Relaxed surfaces of SiGa3O6 (R-3)

Miller indices refer to the conventional cell with roughly a = 8.4 Å, c = 10.0 Å. A slab's termination, or an adsorbate's site, needn't be the most stable one. Unless it was free, the lattice is the bulk crystal's, which may come from another functional.

A (14-50) slab (42 Ga, 84 O and 14 Si atoms), relaxed in r2SCAN with the first 60 atoms held:
140
Lattice="10.0038 0 0 3.3346 12.7537 0 0 0 26.6259" pbc="T T F"
O 7.784 2.828 11.649
O 10.68 4.464 11.704
O 2.659 2.986 11.798
O 5.555 4.256 11.767
Ga 11.167 6.378 11.831
Ga 5.506 8.387 11.94
Ga 8.841 9.833 11.939
O 5.555 10.414 11.931
O 9.328 0.567 11.954
Si 6.669 11.843 12.048
Si 11.671 11.843 12.048
O 10.68 10.364 12.142
O 4.449 0.518 12.166
Ga 1.163 1.099 12.158
Ga 4.497 2.544 12.156
Ga 8.841 4.554 12.265
O 4.449 6.675 12.33
O 7.345 7.945 12.299
O 9.328 6.467 12.393
O 2.22 8.104 12.448
O 7.784 11.026 13.227
O 5.555 12.455 13.344
O 10.68 12.663 13.281
Ga 7.832 1.823 13.409
O 12.662 11.185 13.376
Ga 2.172 3.832 13.518
Ga 5.506 5.278 13.517
O 2.22 5.859 13.509
O 9.328 8.766 13.532
Si 3.335 7.288 13.626
Si 8.337 7.288 13.626
O 7.345 5.81 13.72
O 4.449 8.717 13.744
Ga 11.167 9.297 13.735
Ga 4.497 10.743 13.734
Ga 5.506 -0.001 13.843
O 1.115 2.12 13.908
O 4.011 3.391 13.877
O 5.993 1.912 13.971
O 8.889 3.549 14.025
O 4.449 6.472 14.805
O 2.22 7.9 14.922
O 7.345 8.108 14.859
O 9.328 6.63 14.953
Ga 7.832 10.021 14.987
Ga 2.172 0.723 15.095
O 8.889 1.304 15.086
O 5.993 4.211 15.11
Ga 12.176 12.031 15.096
Si 5.002 2.733 15.204
Si 10.004 2.733 15.204
O 4.011 1.255 15.298
O 1.115 4.162 15.322
Ga 7.832 4.743 15.313
Ga 11.167 6.188 15.312
Ga 5.506 8.198 15.421
O 5.993 10.111 15.549
O 11.118 10.319 15.486
O 4.011 11.589 15.455
O 8.889 11.748 15.603
Ga 5.82 4.802 7.143
O 7.955 5.261 7.408
Ga 7.823 7.083 7.616
O 11.149 6.984 7.72
O 6.032 7.395 7.661
O 8.958 8.59 7.742
Ga 4.208 2.331 8.195
Ga 11.173 11.214 8.549
Si 10.222 7.914 8.709
O 9.319 11.38 8.744
O 6.324 9.641 8.779
O 4.092 0.456 8.876
Ga 8.892 4.62 8.891
Ga 2.222 6.1 8.88
Si 5.328 8.266 8.903
Ga 8.078 10.021 9.027
O 10.69 4.37 9.117
O 3.991 6.829 9.09
O 11.089 9.316 9.072
O 2.434 2.391 9.211
O 9.044 6.689 9.235
Ga 3.811 11.275 9.249
Ga 2.268 0.471 9.255
O 7.874 2.966 9.278
O 5.789 4.569 9.334
O 3.983 9.275 9.389
Ga 5.49 0.062 10.088
O 2.812 4.842 10.157
O 11.367 7.268 10.234
Si 1.619 3.476 10.294
O 6.011 7.535 10.296
Si 6.626 3.571 10.427
Ga 4.592 5.557 10.36
O 8.79 8.829 10.392
Ga 8.652 1.62 10.458
O 5.569 2.187 10.504
Ga 12.342 9.04 10.49
O 7.419 0.008 10.612
O 10.48 2.195 10.658
O 7.828 5.077 10.733
Ga 7.944 7.083 10.718
O 12.665 10.917 10.842
O 7.823 11.228 10.842
O 2.267 0.053 11.064
O 1.115 1.858 16.236
O 3.86 3.776 16.276
O 8.851 3.343 16.356
O 5.892 2.185 16.552
O 8.518 9.418 16.58
Ga 4.232 5.587 16.678
Ga 8.605 7.531 16.692
O 5.827 12.381 16.736
Si 4.995 10.95 16.776
O 8.027 5.761 16.884
O 2.314 5.958 16.932
O 4.7 7.675 16.898
O 7.559 0.133 16.984
O 10.477 7.723 17.012
Ga 7.597 2.098 17.13
Ga 11.663 9.452 17.13
Si 9.74 11.703 17.114
Ga 2.437 2.952 17.403
O 3.547 10.111 17.364
Ga 3.944 0.724 17.576
O 5.494 5.574 18.033
Si 11.384 6.781 18.036
O 10.49 10.535 17.973
Ga 7.551 9.937 18.071
O 5.749 10.221 18.126
O 8.322 11.78 18.065
O 7.401 7.932 18.216
Ga 4.253 8.641 18.415
Ga 8.63 4.939 18.503
O 2.338 8.051 18.548
O 7.804 3.25 18.666
O 10.335 5.792 18.764
Si 6.329 6.76 18.879
Ga 6.059 3.792 19.604
O 5.236 7.705 19.636
O 7.36 5.752 19.671

A (14-50) slab (42 Ga, 84 O and 14 Si atoms), relaxed in r2SCAN with the first 60 atoms held:
140
Lattice="10.0038 0 0 3.3346 12.7537 0 0 0 26.9972" pbc="T T F"
O 11.118 10.115 11.522
O 8.889 11.544 11.639
O 4.011 11.752 11.576
Ga 1.163 0.912 11.704
O 5.993 10.274 11.67
Ga 5.506 2.921 11.813
Ga 8.841 4.367 11.812
O 5.555 4.948 11.803
O 2.659 7.855 11.827
Si 1.667 6.377 11.921
Si 6.669 6.377 11.921
O 10.68 4.899 12.015
O 7.784 7.806 12.038
Ga 4.497 8.386 12.03
Ga 7.832 9.832 12.029
Ga 12.176 11.842 12.138
O 4.449 1.209 12.202
O 7.345 2.48 12.171
O 9.328 1.001 12.265
O 2.22 2.638 12.32
O 7.784 5.561 13.099
O 2.659 5.719 13.248
O 5.555 6.989 13.217
O 10.68 7.197 13.154
Ga 11.167 9.11 13.281
O 2.22 0.393 13.381
O 9.328 3.3 13.405
Ga 5.506 11.12 13.391
Ga 8.841 12.566 13.389
Si 3.335 1.822 13.499
Si 8.337 1.822 13.499
O 7.345 0.344 13.593
O 4.449 3.251 13.616
Ga 1.163 3.832 13.608
Ga 4.497 5.277 13.607
Ga 8.841 7.287 13.716
O 7.345 10.678 13.749
O 9.328 9.2 13.843
O 4.449 9.408 13.78
O 12.224 10.837 13.898
O 4.449 1.006 14.677
O 7.345 2.643 14.732
O 9.328 1.164 14.826
O 2.22 2.435 14.795
Ga 7.832 4.556 14.859
Ga 2.172 6.565 14.969
Ga 5.506 8.011 14.967
O 12.224 8.592 14.959
O 9.328 11.499 14.982
Si 3.335 10.021 15.076
Si 8.337 10.021 15.076
Ga 1.163 0.723 15.184
O 7.345 8.543 15.171
O 4.449 11.45 15.194
Ga 11.167 12.03 15.186
Ga 5.506 2.732 15.294
O 4.011 6.123 15.327
O 5.993 4.645 15.421
O 11.118 4.853 15.358
O 8.889 6.282 15.476
Ga 7.074 2.835 6.475
O 3.179 3.559 7.102
Ga 1.398 3.829 7.114
O 0.588 2.126 7.697
O 5.636 2.714 7.663
O 8.386 3.961 8.039
Ga 7.465 10.111 8.019
Si 4.153 2.851 8.169
O 3.525 1.315 8.538
O 5.776 5.476 8.718
Ga 1.696 0.882 8.806
O 8.534 1.301 8.816
Si 9.524 2.965 8.82
Ga 7.58 5.481 8.878
O 10.791 4.211 8.986
O 3.971 12.037 9.015
Ga 12.145 12.186 9.034
O 5.984 10.397 9.073
O 11.198 10.503 9.144
O 8.923 11.917 9.225
O 3.856 3.641 9.659
Ga 9.074 7.634 9.707
Ga 4.475 0.4 10.056
Ga 4.594 5.54 10.085
O 5.775 1.894 10.246
O 1.158 2.013 10.189
Ga 2.049 3.78 10.344
Ga 12.061 8.997 10.33
O 8.909 9.507 10.343
Si 5.042 10.972 10.264
Si 9.846 10.99 10.277
Ga 7.608 1.649 10.426
O 8.877 3.133 10.378
O 5.97 12.597 10.446
O 10.834 7.406 10.452
O 3.878 9.562 10.464
O 11.094 12.432 10.678
O 2.742 5.543 10.762
O 7.749 5.549 10.791
O 5.49 7.178 10.88
O 4.514 9.22 16.117
O 12.259 10.848 16.207
O 7.262 10.855 16.235
O 8.913 3.966 16.319
O 6.126 6.835 16.534
O 9.174 8.992 16.545
O 7.796 0.511 16.619
Ga 9.065 1.995 16.571
O 4.034 3.8 16.551
Si 4.962 5.426 16.733
Si 10.162 5.408 16.721
O 11.099 6.89 16.654
Ga 7.947 7.401 16.668
Ga 7.955 12.618 16.654
O 5.512 1.631 16.808
O 0.894 1.75 16.752
Ga 2.194 3.244 16.941
Ga 5.41 10.857 16.912
O 2.813 0.002 17.338
Ga 10.933 8.764 17.29
O 11.085 4.48 17.772
O 8.81 5.895 17.853
O 4.019 6 17.924
Ga 7.863 4.211 17.963
O 6.033 4.361 17.982
O 9.217 12.187 18.011
Ga 12.428 10.917 18.119
Si 7.149 0.678 18.177
O 8.139 2.343 18.181
Ga 4.973 2.762 18.192
O 4.228 10.921 18.279
O 3.144 2.329 18.459
Si 2.516 0.793 18.828
Ga 2.538 6.286 18.978
O 11.622 12.437 18.958
O 1.034 0.93 19.334
O 6.082 1.518 19.3
O 3.49 0.085 19.895
Ga 8.605 12.568 19.883
Ga 9.599 0.809 20.522

A (3-1-21) slab (24 Ga, 48 O and 8 Si atoms), relaxed in r2SCAN with the first 35 atoms held:
80
Lattice="5.8614 0 0 0.2552 13.0277 0 0 0 25.8025" pbc="T T F"
Si 5.946 7.91 10.635
Ga 5.65 4.97 10.826
O 2.796 10.798 10.754
Ga 4.317 1.023 10.859
O 3.189 2.581 10.924
O 1.798 7.934 11.237
Ga 3.403 9.14 11.52
O 1.193 3.89 11.578
O 5.44 9.318 11.663
O 5.629 6.689 11.941
O 0.232 1.337 11.964
Si 2.931 4.013 11.953
O 0.677 11.736 12.243
O 4.669 4.137 12.328
Ga 2.714 11.914 12.385
O 4.064 0.092 12.668
O 2.672 5.445 12.982
Ga 1.545 7.004 13.046
Ga 0.212 3.056 13.08
O 3.32 10.256 13.151
Si 5.776 0.116 13.271
O 2.626 3.005 13.39
Ga 4.402 6.257 13.496
Ga 5.735 10.204 13.462
O 3.274 7.816 13.56
O 1.628 0.141 13.874
Ga 3.233 1.346 14.157
O 1.278 9.124 14.214
O 5.269 1.525 14.299
O 0.317 6.571 14.601
Si 3.016 9.248 14.589
O 5.714 11.924 14.577
O 0.507 3.943 14.879
Ga 2.544 4.121 15.022
O 4.754 9.371 14.964
Ga 2.052 1.077 6.485
O 0.138 0.992 7.151
O 4.686 3.198 7.169
O 3.703 12.303 8.004
O 3.107 6.017 8.091
Si 5.756 2.484 8.196
Ga 4.031 4.552 8.224
Ga 5.553 12.737 8.317
O 1.519 2.546 8.612
O 1.332 11.779 8.97
O 5.292 1.348 9.387
O 5.347 3.869 9.35
O 0.466 9.072 9.459
Si 2.985 11.956 9.451
O 0.616 6.44 9.781
Ga 2.63 6.601 9.778
O 4.844 11.995 10.081
Ga 0.35 10.686 10.24
O 4.117 7.858 10.316
Ga 1.527 1.965 10.374
O 2.491 0.253 10.495
O 3.32 5.09 10.632
O 4.157 5.365 15.221
O 2.786 10.748 15.584
O 2.995 2.469 15.715
Ga 0.482 8.123 15.695
Ga 1.546 12.267 15.845
Si 5.942 5.255 15.903
O 2.487 8.15 16.005
Ga 4.465 11.543 15.993
O 3.191 0.079 16.142
O 1.799 5.386 16.252
Ga 3.252 6.545 16.677
O 5.477 6.863 16.833
O 1.111 0.839 16.897
Si 2.799 1.623 17.126
O 5.971 11.488 17.051
O 5.467 4.301 17.225
Ga 0.097 2.513 17.432
O 4.34 1.614 17.85
O 1.889 2.699 18.073
O 3.476 6.052 18.41
Ga 5.975 12.702 18.656
Ga 5.4 5.893 18.807
Ga 2.37 4.732 19.496

A (21-31) slab (24 Ga, 48 O and 8 Si atoms), relaxed in r2SCAN with the first 34 atoms held:
80
Lattice="5.8614 0 0 -0.2552 13.0277 0 0 0 24.1881" pbc="T T F"
O 3.979 7.446 10.1
O 2.626 0.336 10.394
Ga 0.212 0.107 10.61
O 5.269 2.064 10.571
O 4.413 11.819 10.551
Ga 3.233 2.119 10.792
Ga 1.375 4.743 10.876
Si 2.675 11.69 10.924
Ga 4.232 5.609 10.973
Ga 2.374 8.233 11.057
Ga 5.395 10.246 11.239
O 0.337 8.288 11.278
O 0.938 11.561 11.298
O 2.98 10.016 11.455
O 1.628 2.906 11.749
O 5.459 4.322 11.945
O 2.502 5.942 11.874
Si 5.776 2.559 12.243
O 0.232 0.796 12.54
O 2.934 12.203 12.612
O 4.064 2.212 12.736
O 2.456 8.13 13.03
O 4.499 6.585 13.188
Ga 0.041 7.9 13.246
O 5.099 9.857 13.207
Ga 3.062 9.913 13.429
Ga 1.205 12.536 13.513
Ga 4.317 0.375 13.609
Si 2.761 6.456 13.561
Ga 2.459 2.999 13.693
O 0.422 3.054 13.915
Ga 5.48 5.011 13.876
O 1.023 6.326 13.934
O 3.065 4.781 14.091
Ga 0.145 5.62 7.026
Si -0.19 12.703 7.209
O 3.762 4.114 7.354
O 0.018 10.865 7.386
Ga 4.756 2.493 7.497
O 3.006 9.293 7.5
O 3.967 12.431 7.668
O 5.256 7.365 8.037
O 2.406 6.077 8.087
Ga 3.364 7.578 8.169
Ga 1.323 9.917 8.316
Ga 4.148 10.607 8.271
Ga 2.668 0.315 8.477
Si 2.683 4.484 8.477
O 0.748 0.074 8.742
O 3.171 2.052 8.775
O 1.195 4.079 9.024
O 1.519 8.236 9.28
O 2.433 11.117 9.251
O 5.257 9.536 9.478
Si -0.149 7.713 9.66
O 3.363 4.312 10.054
O 0.087 6.108 10.27
O 2.306 0.981 14.209
O 1.501 10.686 14.205
O 5.397 12.115 14.265
Si 5.59 10.451 14.844
O -0.052 8.676 15.012
O 3.141 6.976 15.201
O 3.848 10.321 15.17
O 4.363 1.179 15.44
Ga 5.649 2.523 15.681
O 2.686 2.923 15.676
O 5.088 4.344 15.694
Si 2.597 1.17 15.879
Ga 3.241 4.754 16.043
Ga 4.357 8.07 16.212
Ga 2.255 10.649 16.2
O 0.365 10.786 16.393
O 1.004 1.418 16.5
O 2.369 12.622 16.515
Ga 1.551 7.247 16.766
O 2.676 8.842 16.918
O 2.256 5.611 17.242
O 5.65 7.282 17.2
Ga 0.288 12.596 17.63

A (3-2-12) slab (30 Ga, 60 O and 10 Si atoms), relaxed in r2SCAN with the first 32 atoms held:
100
Lattice="8.2289 0 0 0.1212 10.2005 0 0 0 25.9315" pbc="T T F"
O 5.476 4.458 10.945
O 5.696 9.722 11.047
Ga 7.279 3.93 11.36
Ga 1.263 9.491 11.524
Ga 2.393 2.54 11.69
Si 3.993 0.05 11.767
Si 4.054 5.151 11.767
Ga 5.715 7.761 11.843
Ga 6.845 0.81 12.009
Ga 0.828 6.372 12.173
O 2.412 0.58 12.486
O 2.632 5.843 12.589
O 5.075 6.164 12.819
O 4.249 8.791 12.839
O 7.114 2.604 12.914
O 4.987 0.914 13.017
O 4.021 3.829 12.962
O 8.201 9.889 12.969
O 7.973 4.927 13.093
O 7.147 7.554 13.112
O 1.361 7.875 13.343
O 1.46 2.938 13.445
Ga 3.165 7.347 13.758
Ga 5.256 2.708 13.922
Ga 6.507 5.957 14.088
Ga 1.479 0.977 14.241
Si 8.108 3.467 14.165
Si 8.168 8.568 14.165
Ga 2.73 4.227 14.407
Ga 4.943 9.789 14.572
O 6.527 3.997 14.884
O 6.746 9.26 14.987
Ga 0.823 10.155 7.099
Si 4.347 8.681 7.284
Ga 5.825 1.674 7.355
Ga 6.805 4.122 7.678
O 5.524 9.737 7.745
O 2.334 4.031 8.004
O 2.959 9.282 8.031
O 4.203 1.866 8.251
O 5.127 4.627 8.261
O 4.455 7.364 8.288
O 7.191 1.005 8.43
O 7.293 5.951 8.382
O 8.07 8.532 8.532
O 1.334 1.198 8.769
O 8.047 3.392 8.791
Ga 3.793 3.565 8.887
O 1.53 6.569 8.872
Ga 3.031 0.67 9.086
Ga 1.26 4.602 9.28
Ga 5.531 6.09 9.318
Ga 6.763 9.592 9.252
Si 8.202 7.106 9.364
Ga 2.937 7.63 9.487
Si 8.176 1.825 9.613
O 6.612 7.364 10.242
O 8.101 0.231 10.56
O 6.737 2.18 10.568
O 4.087 6.564 10.63
O 3.035 9.275 10.61
O 3.024 4.144 10.672
O 0.185 5.331 10.678
O 3.726 1.43 10.76
O 0.828 2.689 10.827
O 0.811 7.758 10.858
O 3.151 0.841 15.05
O 8.221 1.908 15.084
O 3.243 5.963 15.103
O 3.86 8.333 15.29
O 1.038 9.622 15.27
O 4.027 3.211 15.379
O 0.892 4.236 15.369
O 8.102 7.282 15.365
O 5.468 1.277 15.582
O 5.704 6.24 15.735
Ga 7.18 0.612 16.029
Si 3.867 1.663 16.421
Si 4.121 6.786 16.442
Ga 5.732 4.362 16.596
Ga 2.478 9.244 16.63
Ga 6.9 7.645 16.809
Ga 0.617 3.218 17.003
O 2.361 2.373 17.055
O 2.624 7.338 17.169
O 3.809 0.15 17.253
O 4.286 5.294 17.409
O 5.109 7.793 17.429
O 7.143 9.521 17.487
O 7.175 3.887 17.593
Ga 1.164 6.32 17.567
O 8.031 1.504 17.672
O 4.73 2.684 17.684
Ga 3.236 3.848 17.834
O 1.592 4.599 18.1
O 7.83 6.814 18.131
O 1.503 9.543 18.216
Si 8.2 0.021 18.433
Ga 4.931 9.34 18.754
Ga 6.474 2.738 19.109
